Relaxed structures from a DFT study of these cases:
- TaCl5 adsorbed on a full inhibitor layer of butanethiol (bound by BuSH → C4H9* + S* + ½ H2; 2.7 per nm²) on bare W(110)
- the reaction TaCl5 → TaCl4* + Cl* at a full inhibitor layer of butanethiol (bound by BuSH → C4H9* + S* + ½ H2; 2.7 per nm²) on bare W(110)
- the reaction [S]* + TaCl5 → Cl* + [S]TaCl4* at a full inhibitor layer of butanethiol (bound by BuSH → C4H9* + S* + ½ H2; 2.7 per nm²) on bare W(110)
- TaCl5 adsorbed on a full inhibitor layer of butanethiol (bound by BuSH → C4H9* + S* + ½ H2; 2.7 per nm²), less one molecule per cell, on bare W(110)
- the reaction TaCl5 → TaCl4* + Cl* at a full inhibitor layer of butanethiol (bound by BuSH → C4H9* + S* + ½ H2; 2.7 per nm²), less one molecule per cell, on bare W(110)

They can include metastable forms and reference structures, such as a clean host or a free molecule. Learned potentials proposed many of the starting structures, and made any amorphous part.

A slab (C16Cl5H36S4TaW84), relaxed in r2SCAN+rVV10 with the first 42 atoms held:
146
Lattice="12.9382 0 0 -5.9863 11.47 0 0 0 27.5" pbc="T T F"
W 3.862 0.273 6
W 11.586 0.819 6
W 6.373 1.365 6
W 1.159 1.912 6
W 8.883 2.458 6
W 3.669 3.004 6
W -1.545 3.55 6
W 6.179 4.096 6
W 0.965 4.643 6
W 8.69 5.189 6
W 3.476 5.735 6
W -1.738 6.281 6
W 5.986 6.827 6
W 0.772 7.374 6
W 8.497 7.92 6
W 3.283 8.466 6
W -1.931 9.012 6
W 5.793 9.558 6
W 0.579 10.104 6
W -4.635 10.651 6
W 3.09 11.197 6
W 0 0 8.235
W 7.724 0.546 8.235
W 2.51 1.092 8.235
W 10.235 1.639 8.235
W 5.021 2.185 8.235
W -0.193 2.731 8.235
W 7.531 3.277 8.235
W 2.317 3.823 8.235
W 10.042 4.37 8.235
W 4.828 4.916 8.235
W -0.386 5.462 8.235
W 7.338 6.008 8.235
W 2.124 6.554 8.235
W -3.09 7.101 8.235
W 4.635 7.647 8.235
W -0.579 8.193 8.235
W 7.145 8.739 8.235
W 1.931 9.285 8.235
W -3.283 9.832 8.235
W 4.441 10.378 8.235
W -0.772 10.924 8.235
W -1.535 3.536 10.409
W 0.575 10.114 10.445
W 3.87 0.266 10.472
W 11.589 0.818 10.471
W 6.369 1.363 10.469
W 1.163 1.906 10.479
W 8.881 2.451 10.476
W 3.67 2.985 10.495
W 6.186 4.107 10.492
W 0.977 4.637 10.462
W 8.704 5.195 10.461
W 3.474 5.752 10.494
W -1.743 6.285 10.493
W 5.969 6.834 10.46
W 0.769 7.37 10.48
W 8.484 7.917 10.484
W 3.267 8.472 10.461
W -1.946 9.004 10.493
W 5.784 9.556 10.476
W -4.629 10.658 10.5
W 3.09 11.202 10.474
W 7.787 0.515 12.648
W -0.197 2.738 12.618
W 7.548 3.244 12.633
W 10.057 4.313 12.588
W 4.78 4.88 12.649
W -0.431 5.449 12.638
W 7.136 8.751 12.637
W 1.915 9.246 12.607
W 4.458 10.41 12.641
W -0.779 10.926 12.62
W 2.581 1.083 12.696
W 10.274 1.628 12.694
W 5.084 2.204 12.727
W 2.344 3.871 12.65
W 7.322 6.06 12.685
W 2.089 6.557 12.708
W -3.121 7.094 12.722
W 4.619 7.702 12.729
W -0.589 8.266 12.653
W -3.339 9.79 12.743
W -5.949 11.446 12.677
C 9.485 0.368 14.391
C 4.382 0.888 14.396
S 1.392 2.455 14.401
S 8.537 4.719 14.374
S 5.651 6.257 14.43
S -1.381 6.832 14.414
C 2.74 7.912 14.406
C -5.088 9.951 14.435
H 10.533 2.362 14.535
H 1.558 5.979 14.537
H 5.534 2.811 14.61
H 2.273 8.924 14.633
H 8.391 0.225 14.657
H 3.315 0.738 14.691
H -2.824 9.852 14.71
H 3.967 10.872 14.739
H 7.259 10.877 14.713
H -1.121 11.374 14.687
H 3.768 8.042 14.807
H 7.19 9.132 14.819
C 10.034 1.538 15.192
C 4.957 2.013 15.238
C 1.991 6.851 15.193
C -3.816 9.949 15.284
H 9.2 2.108 15.614
H 1.062 7.288 15.57
H 4.145 2.602 15.673
H 11.934 0.735 15.769
H 6.758 1.003 15.778
H -3.848 7.871 15.826
H -3.709 10.923 15.771
H 3.529 5.503 15.855
C 11.09 1.248 16.242
H -0.985 3.235 16.202
C 5.964 1.561 16.286
C 2.732 6.107 16.295
C -3.761 8.84 16.329
H 7.051 3.431 16.43
H 1.307 4.484 16.458
H -1.599 8.839 16.518
C 11.555 2.523 16.93
H 3.216 6.843 16.944
H 10.665 0.556 16.972
H 5.466 0.846 16.95
H -4.64 8.943 16.975
Cl 5.125 9.131 16.993
C 6.545 2.717 17.085
C 1.78 5.233 17.099
C -2.485 8.911 17.155
Cl 1.985 10.019 17.152
H 10.724 3.006 17.451
H 5.762 3.257 17.623
H 0.989 5.832 17.557
H -0.601 2.316 17.661
H -2.428 9.852 17.708
H 7.268 2.356 17.818
H 2.308 4.707 17.896
H -2.44 8.096 17.878
Ta 3.693 9.588 18.734
Cl 9.423 0.23 19.551
Cl 2.439 7.924 19.641
Cl 5.422 9.183 20.232

A slab (C16Cl5H36S4TaW84), relaxed in r2SCAN+rVV10 with the first 42 atoms held:
146
Lattice="12.9382 0 0 -5.9863 11.47 0 0 0 27.5" pbc="T T F"
W 3.862 0.273 6
W 11.586 0.819 6
W 6.373 1.365 6
W 1.159 1.912 6
W 8.883 2.458 6
W 3.669 3.004 6
W -1.545 3.55 6
W 6.179 4.096 6
W 0.965 4.643 6
W 8.69 5.189 6
W 3.476 5.735 6
W -1.738 6.281 6
W 5.986 6.827 6
W 0.772 7.374 6
W 8.497 7.92 6
W 3.283 8.466 6
W -1.931 9.012 6
W 5.793 9.558 6
W 0.579 10.104 6
W -4.635 10.651 6
W 3.09 11.197 6
W 0 0 8.235
W 7.724 0.546 8.235
W 2.51 1.092 8.235
W 10.235 1.639 8.235
W 5.021 2.185 8.235
W -0.193 2.731 8.235
W 7.531 3.277 8.235
W 2.317 3.823 8.235
W 10.042 4.37 8.235
W 4.828 4.916 8.235
W -0.386 5.462 8.235
W 7.338 6.008 8.235
W 2.124 6.554 8.235
W -3.09 7.101 8.235
W 4.635 7.647 8.235
W -0.579 8.193 8.235
W 7.145 8.739 8.235
W 1.931 9.285 8.235
W -3.283 9.832 8.235
W 4.441 10.378 8.235
W -0.772 10.924 8.235
W -1.536 3.537 10.412
W 0.575 10.114 10.445
W 3.87 0.266 10.473
W 11.589 0.819 10.47
W 6.368 1.362 10.468
W 1.163 1.906 10.478
W 8.882 2.451 10.476
W 3.67 2.984 10.494
W 6.185 4.108 10.492
W 0.977 4.636 10.461
W 8.705 5.195 10.463
W 3.474 5.752 10.493
W -1.742 6.285 10.492
W 5.969 6.834 10.462
W 0.769 7.37 10.48
W 8.483 7.918 10.483
W 3.268 8.472 10.461
W -1.945 9.005 10.493
W 5.783 9.556 10.476
W -4.628 10.658 10.497
W 3.09 11.202 10.474
W 7.788 0.516 12.649
W -0.195 2.737 12.62
W 7.548 3.238 12.632
W 2.345 3.872 12.649
W 10.054 4.319 12.593
W 4.781 4.878 12.649
W -0.43 5.449 12.636
W 7.135 8.749 12.637
W 1.915 9.245 12.608
W 4.458 10.408 12.639
W -0.778 10.926 12.621
W 2.576 1.086 12.698
W 10.276 1.631 12.694
W 5.084 2.203 12.725
W 7.329 6.059 12.688
W 2.09 6.557 12.706
W -3.118 7.102 12.719
W 4.621 7.7 12.726
W -0.59 8.264 12.654
W -3.341 9.791 12.74
W -5.95 11.445 12.673
C 9.489 0.366 14.388
C 4.383 0.886 14.395
S 1.396 2.466 14.405
S 8.518 4.693 14.377
S 5.652 6.255 14.428
S -1.39 6.821 14.412
C 2.738 7.91 14.408
C -5.086 9.954 14.429
H 10.538 2.36 14.533
H 1.558 5.975 14.536
H 5.529 2.81 14.617
H 2.273 8.922 14.637
H 8.394 0.222 14.653
H 3.316 0.735 14.69
H -2.824 9.843 14.707
H -5.675 10.882 14.708
H 3.97 10.869 14.735
H -1.121 11.372 14.686
H 3.767 8.037 14.808
H 7.189 9.133 14.809
C 10.034 1.536 15.19
C 4.957 2.008 15.241
C 1.988 6.848 15.193
C -3.816 9.946 15.281
H 9.2 2.107 15.608
H 1.057 7.284 15.567
H 4.143 2.592 15.681
H 11.932 0.732 15.775
H 6.769 1.014 15.773
H -3.86 7.869 15.828
H -3.707 10.92 15.768
H 3.523 5.498 15.86
C 11.087 1.246 16.244
H -0.981 3.23 16.206
C 5.965 1.553 16.286
C 2.728 6.107 16.297
C -3.768 8.838 16.329
H 7.026 3.434 16.47
H 1.3 4.487 16.47
H -1.606 8.823 16.517
H 5.474 0.82 16.936
C 11.548 2.522 16.932
H 3.214 6.843 16.943
H 10.656 0.556 16.973
H -4.645 8.949 16.976
Cl 5.13 9.124 16.986
C 6.528 2.701 17.108
C 1.775 5.239 17.106
C -2.491 8.903 17.154
Cl 1.998 10.023 17.156
H 10.714 3.009 17.443
H 0.985 5.843 17.559
H -0.616 2.315 17.673
H 5.736 3.219 17.654
H -2.427 9.846 17.703
H 7.253 2.336 17.838
H 2.301 4.718 17.907
H -2.451 8.091 17.88
Ta 3.708 9.585 18.735
Cl 9.441 0.227 19.556
Cl 2.458 7.923 19.644
Cl 5.449 9.183 20.218

A slab (C16Cl5H36S4TaW84), relaxed in r2SCAN+rVV10 with the first 42 atoms held:
146
Lattice="12.9382 0 0 -5.9863 11.47 0 0 0 27.5" pbc="T T F"
W 3.862 0.273 6
W 11.586 0.819 6
W 6.373 1.365 6
W 1.159 1.912 6
W 8.883 2.458 6
W 3.669 3.004 6
W -1.545 3.55 6
W 6.179 4.096 6
W 0.965 4.643 6
W 8.69 5.189 6
W 3.476 5.735 6
W -1.738 6.281 6
W 5.986 6.827 6
W 0.772 7.374 6
W 8.497 7.92 6
W 3.283 8.466 6
W -1.931 9.012 6
W 5.793 9.558 6
W 0.579 10.104 6
W -4.635 10.651 6
W 3.09 11.197 6
W 0 0 8.235
W 7.724 0.546 8.235
W 2.51 1.092 8.235
W 10.235 1.639 8.235
W 5.021 2.185 8.235
W -0.193 2.731 8.235
W 7.531 3.277 8.235
W 2.317 3.823 8.235
W 10.042 4.37 8.235
W 4.828 4.916 8.235
W -0.386 5.462 8.235
W 7.338 6.008 8.235
W 2.124 6.554 8.235
W -3.09 7.101 8.235
W 4.635 7.647 8.235
W -0.579 8.193 8.235
W 7.145 8.739 8.235
W 1.931 9.285 8.235
W -3.283 9.832 8.235
W 4.441 10.378 8.235
W -0.772 10.924 8.235
W 3.875 0.267 10.431
W 6.364 1.345 10.448
W 3.253 8.448 10.422
W 11.589 0.835 10.485
W 1.16 1.914 10.493
W 8.887 2.455 10.461
W 3.672 3.012 10.482
W -1.532 3.556 10.462
W 6.182 4.11 10.479
W 0.989 4.639 10.492
W 8.71 5.188 10.467
W 3.475 5.729 10.468
W -1.722 6.286 10.502
W 5.989 6.841 10.467
W 0.761 7.387 10.486
W 8.486 7.913 10.453
W -1.926 9.025 10.493
W 5.79 9.561 10.475
W 0.572 10.103 10.476
W -4.654 10.645 10.48
W 3.095 11.194 10.468
W 2.532 1.048 12.579
W 4.993 2.264 12.627
W 7.491 3.218 12.598
W -3.09 7.189 12.633
W 4.576 7.617 12.561
W 1.971 9.253 12.644
W -3.3 9.821 12.623
W 4.443 10.409 12.606
W 7.698 0.557 12.69
W 10.267 1.62 12.664
W 2.298 3.818 12.696
W 10.016 4.361 12.699
W 4.835 4.898 12.697
W -0.35 5.458 12.654
W 7.42 5.985 12.688
W -0.825 10.986 12.718
W 6.966 11.365 12.686
W -0.318 2.752 12.762
W 2.108 6.497 12.818
W -0.499 8.305 12.826
W 7.135 8.73 12.751
S -1.98 5.901 14.314
S 1.406 2.098 14.358
S 8.256 4.479 14.419
S 5.988 6.983 14.355
H 4.544 2.545 14.599
C 4.373 3.676 14.555
H 10.293 1.574 14.687
C 11.363 1.963 14.698
H -3.392 9.794 14.747
C 7.322 9.953 14.661
H 7.061 11.056 14.713
H 3.29 3.692 14.807
Cl 3.416 9.58 14.792
Ta 0.864 10.223 14.938
H 11.898 1.072 15.022
C 2.222 6.337 15.009
Cl 7.842 0.977 15.148
Cl -1.215 11.412 15.192
H 3.28 6.196 15.256
H 2.014 7.382 15.271
H 6.501 9.553 15.265
Cl -0.508 8.282 15.354
C -4.294 9.818 15.423
H 10.639 3.725 15.725
H 6.146 4.116 15.727
H 0.323 5.596 15.726
H 8.575 7.683 15.676
C 5.06 4.153 15.849
H 1.604 4.415 15.812
C 11.379 2.938 15.875
H -0.584 3.432 15.937
H 4.803 5.198 16.038
C 1.387 5.481 15.954
H -4.1 10.712 16.03
C -4.197 8.571 16.295
H -3.173 8.499 16.672
H 4.935 2.274 16.894
H 12.122 0.316 16.957
C 4.659 3.32 17.064
H 6.724 8.569 17.138
H 10.105 1.762 17.166
C 11.094 2.231 17.208
H 3.567 3.342 17.175
Cl 1.327 10.034 17.298
C 1.616 5.836 17.421
C 7.765 8.587 17.467
C 12.138 1.193 17.609
H 0.209 1.616 17.575
H 1.4 6.899 17.57
H 2.678 5.704 17.661
H 11.038 3.001 17.984
H -0.303 5.142 18.145
H 7.918 7.712 18.101
H 7.907 9.477 18.084
H 6.413 3.786 18.246
H 0.972 3.925 18.229
C 5.325 3.829 18.335
C 0.76 4.991 18.355
H 5.047 4.867 18.536
H 11.958 0.835 18.624
H 5.038 3.231 19.202
H 0.932 5.244 19.402

A slab (C16Cl5H36S4TaW84), relaxed in r2SCAN+rVV10 with the first 42 atoms held:
146
Lattice="12.9382 0 0 -5.9863 11.47 0 0 0 27.5" pbc="T T F"
W 3.862 0.273 6
W 11.586 0.819 6
W 6.373 1.365 6
W 1.159 1.912 6
W 8.883 2.458 6
W 3.669 3.004 6
W -1.545 3.55 6
W 6.179 4.096 6
W 0.965 4.643 6
W 8.69 5.189 6
W 3.476 5.735 6
W -1.738 6.281 6
W 5.986 6.827 6
W 0.772 7.374 6
W 8.497 7.92 6
W 3.283 8.466 6
W -1.931 9.012 6
W 5.793 9.558 6
W 0.579 10.104 6
W -4.635 10.651 6
W 3.09 11.197 6
W 0 0 8.235
W 7.724 0.546 8.235
W 2.51 1.092 8.235
W 10.235 1.639 8.235
W 5.021 2.185 8.235
W -0.193 2.731 8.235
W 7.531 3.277 8.235
W 2.317 3.823 8.235
W 10.042 4.37 8.235
W 4.828 4.916 8.235
W -0.386 5.462 8.235
W 7.338 6.008 8.235
W 2.124 6.554 8.235
W -3.09 7.101 8.235
W 4.635 7.647 8.235
W -0.579 8.193 8.235
W 7.145 8.739 8.235
W 1.931 9.285 8.235
W -3.283 9.832 8.235
W 4.441 10.378 8.235
W -0.772 10.924 8.235
W -1.527 3.518 10.405
W 0.967 4.644 10.439
W 8.709 5.192 10.436
W 5.959 6.827 10.441
W 3.254 8.485 10.443
W 3.865 0.274 10.506
W 11.577 0.813 10.473
W 6.372 1.362 10.502
W 1.156 1.883 10.507
W 8.872 2.444 10.495
W 3.682 3.008 10.483
W 6.177 4.092 10.514
W 3.487 5.767 10.464
W -1.744 6.285 10.483
W 0.774 7.37 10.45
W 8.488 7.923 10.495
W -1.941 8.986 10.483
W 5.792 9.561 10.479
W 0.577 10.134 10.47
W -4.627 10.654 10.49
W 3.09 11.215 10.473
W 2.329 3.923 12.546
W -0.247 2.74 12.619
W 7.579 3.34 12.635
W 10.075 4.318 12.553
W -0.425 5.475 12.609
W 7.317 6.038 12.639
W -0.534 8.253 12.638
W 7.146 8.691 12.61
W 1.971 9.275 12.612
W 4.489 10.349 12.617
W -0.808 10.862 12.639
W 2.504 1.15 12.707
W 10.211 1.659 12.739
W 2.108 6.564 12.662
W 4.596 7.646 12.67
W 6.873 11.384 12.75
W 7.803 0.542 12.753
W 5.038 2.251 12.793
W 4.833 4.861 12.759
W -3.109 7.091 12.823
W -3.276 9.793 12.777
S 8.759 5.14 14.348
S 1.441 2.737 14.363
S 5.782 6.518 14.4
C 2.742 7.889 14.379
Cl 5.997 0.604 14.539
S -1.258 6.781 14.458
Cl -4.318 11.223 14.477
H 1.951 5.8 14.572
H 4.621 10.364 14.624
C 5.727 10.664 14.649
H 11.127 2.049 14.698
C 4.808 3.454 14.743
H 3.788 8.034 14.717
H 2.261 8.873 14.671
C 9.046 1.222 14.783
H 4.141 4.345 14.843
H 4.073 2.681 15.021
H 6.782 8.782 15.137
H 9.098 0.226 15.229
H 11.663 0.159 15.152
H 8.136 1.693 15.151
C 2.093 6.771 15.18
Ta -1.923 9.013 15.184
C 10.176 2.095 15.322
H 9.888 3.143 15.291
H 1.084 7.067 15.447
H 6.797 2.966 15.483
C 6.352 9.668 15.634
C 5.909 3.528 15.798
H 6.261 4.557 15.908
H 7.204 10.141 16.129
H 3.854 6.027 16.215
H 4.522 8.718 16.274
Cl 0.218 9.151 16.256
C 2.832 6.342 16.446
Cl -3.578 7.943 16.437
H 2.03 4.331 16.61
Cl -2.278 10.936 16.55
H -0.329 2.576 16.667
C 5.392 9.203 16.726
C 10.59 1.788 16.767
H 10.893 0.744 16.874
H 5.041 2.003 17.049
H -1.543 3.766 17.137
H 2.918 7.235 17.075
C -1.244 2.72 17.245
C 5.462 3.007 17.161
C 2.079 5.252 17.195
H 6.412 7.361 17.241
H 4.999 10.086 17.243
H 9.693 1.911 17.383
H 1.055 5.569 17.409
H 4.649 3.641 17.532
C 6.035 8.261 17.733
H 7.388 2.286 17.827
H 2.565 5.021 18.144
C 6.61 2.979 18.16
H 6.881 8.738 18.232
H -1.009 2.544 18.296
H 7.068 3.966 18.267
H 5.318 7.955 18.497
H 6.278 2.65 19.146

A slab (C16H36S4W84), relaxed in r2SCAN+rVV10 with the first 42 atoms held:
140
Lattice="12.9382 0 0 -5.9863 11.47 0 0 0 25" pbc="T T F"
W 3.862 0.273 6
W 11.586 0.819 6
W 6.373 1.365 6
W 1.159 1.912 6
W 8.883 2.458 6
W 3.669 3.004 6
W -1.545 3.55 6
W 6.179 4.096 6
W 0.965 4.643 6
W 8.69 5.189 6
W 3.476 5.735 6
W -1.738 6.281 6
W 5.986 6.827 6
W 0.772 7.374 6
W 8.497 7.92 6
W 3.283 8.466 6
W -1.931 9.012 6
W 5.793 9.558 6
W 0.579 10.104 6
W -4.635 10.651 6
W 3.09 11.197 6
W 0 0 8.235
W 7.724 0.546 8.235
W 2.51 1.092 8.235
W 10.235 1.639 8.235
W 5.021 2.185 8.235
W -0.193 2.731 8.235
W 7.531 3.277 8.235
W 2.317 3.823 8.235
W 10.042 4.37 8.235
W 4.828 4.916 8.235
W -0.386 5.462 8.235
W 7.338 6.008 8.235
W 2.124 6.554 8.235
W -3.09 7.101 8.235
W 4.635 7.647 8.235
W -0.579 8.193 8.235
W 7.145 8.739 8.235
W 1.931 9.285 8.235
W -3.283 9.832 8.235
W 4.441 10.378 8.235
W -0.772 10.924 8.235
W 3.891 0.262 10.432
W -1.535 3.544 10.445
W 3.243 8.47 10.425
W 11.607 0.837 10.492
W 6.389 1.364 10.452
W 1.18 1.918 10.491
W 8.905 2.472 10.488
W 3.677 3.004 10.494
W 6.178 4.113 10.497
W 0.982 4.627 10.487
W 8.695 5.187 10.457
W 3.459 5.713 10.523
W -1.745 6.27 10.494
W 5.97 6.85 10.452
W 0.762 7.369 10.475
W 8.47 7.911 10.458
W -1.945 9 10.478
W 5.789 9.568 10.493
W 0.572 10.1 10.457
W -4.644 10.641 10.502
W 3.099 11.211 10.469
W 7.705 0.542 12.603
W 2.556 1.048 12.602
W 5.01 2.213 12.645
W 7.522 3.231 12.644
W -0.419 5.459 12.624
W 4.563 7.678 12.62
W 1.924 9.278 12.601
W -3.26 9.833 12.63
W 4.428 10.385 12.578
W -0.793 10.945 12.603
W 10.257 1.619 12.727
W -0.261 2.802 12.682
W 10.05 4.318 12.731
W 4.853 4.904 12.697
W 7.394 6.015 12.666
W 2.121 6.59 12.686
W -3.104 7.135 12.653
W -0.546 8.259 12.682
W -5.944 11.419 12.718
W 7.128 8.758 12.763
W 2.287 3.917 12.938
S 1.288 1.936 14.385
S 8.33 4.665 14.423
S -1.452 6.835 14.402
S 5.948 6.957 14.379
H 9.843 0.848 14.52
C 11.003 2.794 14.531
C 4.38 3.533 14.488
H 4.656 2.407 14.559
H 1.777 6.513 14.625
C 2.036 5.395 14.742
C 7.31 9.932 14.69
H -0.874 2.915 14.82
H 3.301 3.407 14.773
H -3.423 10.03 14.798
H 7.065 11.035 14.784
H 10.548 3.727 14.911
C 10.406 1.586 15.232
H 3.024 5.472 15.197
H 6.485 9.506 15.272
H 0.061 4.805 15.445
C -4.304 9.714 15.421
H 11.209 0.945 15.609
H 6.114 4.097 15.639
H -4.173 8.642 15.602
C 5.032 4.051 15.785
C 1.062 4.98 15.849
H 8.576 2.487 15.895
H 4.711 5.074 15.999
H 8.253 0.017 16.056
C 9.366 1.858 16.312
H 1.394 4.022 16.264
H 1.809 0.089 16.527
H 0.672 6.974 16.549
C -4.14 10.485 16.735
H 5.021 2.134 16.766
C 8.77 0.565 16.85
C 4.715 3.164 16.988
C 0.966 6.007 16.973
H 9.846 2.432 17.112
H 3.63 3.136 17.144
H -3.142 10.277 17.135
H 3.557 11.378 17.257
H 1.958 6.152 17.417
H 6.739 10.396 17.436
H 8.045 0.763 17.642
H -1.035 5.486 17.607
C -5.198 10.114 17.768
C -0.036 5.588 18.039
H 7.736 9.037 17.954
H 6.499 3.652 18.114
C 5.414 3.654 18.248
H 0.237 4.624 18.479
H 5.115 4.676 18.489
H -5.01 10.619 18.717
H -0.096 6.318 18.847
H 5.18 3.024 19.109

A slab (C16Cl5H36S4TaW84), relaxed in r2SCAN+rVV10 with the first 42 atoms held:
146
Lattice="12.9382 0 0 -5.9863 11.47 0 0 0 27.5" pbc="T T F"
W 3.862 0.273 6
W 11.586 0.819 6
W 6.373 1.365 6
W 1.159 1.912 6
W 8.883 2.458 6
W 3.669 3.004 6
W -1.545 3.55 6
W 6.179 4.096 6
W 0.965 4.643 6
W 8.69 5.189 6
W 3.476 5.735 6
W -1.738 6.281 6
W 5.986 6.827 6
W 0.772 7.374 6
W 8.497 7.92 6
W 3.283 8.466 6
W -1.931 9.012 6
W 5.793 9.558 6
W 0.579 10.104 6
W -4.635 10.651 6
W 3.09 11.197 6
W 0 0 8.235
W 7.724 0.546 8.235
W 2.51 1.092 8.235
W 10.235 1.639 8.235
W 5.021 2.185 8.235
W -0.193 2.731 8.235
W 7.531 3.277 8.235
W 2.317 3.823 8.235
W 10.042 4.37 8.235
W 4.828 4.916 8.235
W -0.386 5.462 8.235
W 7.338 6.008 8.235
W 2.124 6.554 8.235
W -3.09 7.101 8.235
W 4.635 7.647 8.235
W -0.579 8.193 8.235
W 7.145 8.739 8.235
W 1.931 9.285 8.235
W -3.283 9.832 8.235
W 4.441 10.378 8.235
W -0.772 10.924 8.235
W 3.875 0.27 10.429
W 6.363 1.344 10.446
W 3.255 8.446 10.43
W 11.595 0.837 10.478
W 1.163 1.916 10.489
W 8.887 2.448 10.463
W 3.671 3.017 10.482
W -1.531 3.555 10.46
W 6.182 4.112 10.48
W 0.989 4.64 10.494
W 8.713 5.181 10.459
W 3.477 5.738 10.485
W -1.723 6.282 10.499
W 5.991 6.839 10.473
W 0.761 7.387 10.488
W 8.485 7.908 10.453
W -1.928 9.023 10.489
W 5.787 9.553 10.481
W 0.567 10.105 10.475
W -4.651 10.645 10.478
W 3.09 11.193 10.464
W 2.539 1.045 12.577
W 4.992 2.27 12.627
W 7.485 3.203 12.591
W -3.089 7.178 12.631
W 4.531 7.641 12.623
W 1.944 9.26 12.647
W -3.299 9.815 12.619
W 4.471 10.427 12.577
W 7.71 0.543 12.707
W 10.266 1.614 12.663
W 2.302 3.814 12.699
W 10.01 4.346 12.694
W 4.825 4.926 12.7
W -0.362 5.461 12.657
W 7.428 5.98 12.683
W 7.142 8.728 12.736
W -0.83 10.995 12.703
W 6.98 11.376 12.684
W -0.319 2.75 12.757
W 2.077 6.489 12.838
W -0.514 8.307 12.823
S -2 5.866 14.315
S 6.02 6.942 14.348
S 1.39 2.071 14.355
S 8.248 4.449 14.414
C 4.344 3.69 14.541
H 4.54 2.562 14.587
Cl 3.634 9.304 14.6
H 10.277 1.601 14.686
C 11.351 1.976 14.699
C 7.309 9.948 14.652
H 7.032 11.046 14.71
H 3.256 3.683 14.785
H -3.408 9.78 14.752
Ta 0.786 10.162 14.933
H 11.881 1.079 15.014
C 2.153 6.345 15.032
Cl 7.915 0.825 15.182
H 6.487 9.537 15.248
Cl -1.224 11.416 15.198
H 3.217 6.23 15.272
H 1.914 7.378 15.312
Cl -0.622 8.262 15.362
C -4.313 9.817 15.423
H 6.094 4.163 15.73
H 8.558 7.684 15.696
H 10.639 3.727 15.757
C 5.007 4.175 15.846
H 1.574 4.394 15.794
H 0.28 5.564 15.767
C 11.377 2.936 15.888
H -0.584 3.424 15.949
H 4.724 5.212 16.037
C 1.35 5.453 15.971
H -4.12 10.716 16.022
C -4.227 8.579 16.309
H -3.209 8.513 16.703
H 12.083 0.276 16.935
H 4.916 2.287 16.878
C 4.614 3.325 17.052
H 6.682 8.576 17.124
H 10.107 1.758 17.183
C 11.104 2.212 17.215
H 3.521 3.321 17.152
Cl 1.545 9.772 17.17
C 1.605 5.767 17.443
H 0.216 1.555 17.515
C 7.718 8.603 17.466
C 12.139 1.154 17.584
H 1.372 6.82 17.628
H 2.675 5.65 17.656
H 11.072 2.971 18.003
H 7.866 7.736 18.112
H 7.847 9.501 18.076
H 1.017 3.82 18.206
H -0.282 5.013 18.191
C 5.255 3.84 18.334
H 6.345 3.822 18.256
C 0.788 4.877 18.37
H 4.954 4.872 18.536
H 11.986 0.801 18.605
H 4.97 3.233 19.194
H 0.981 5.1 19.421
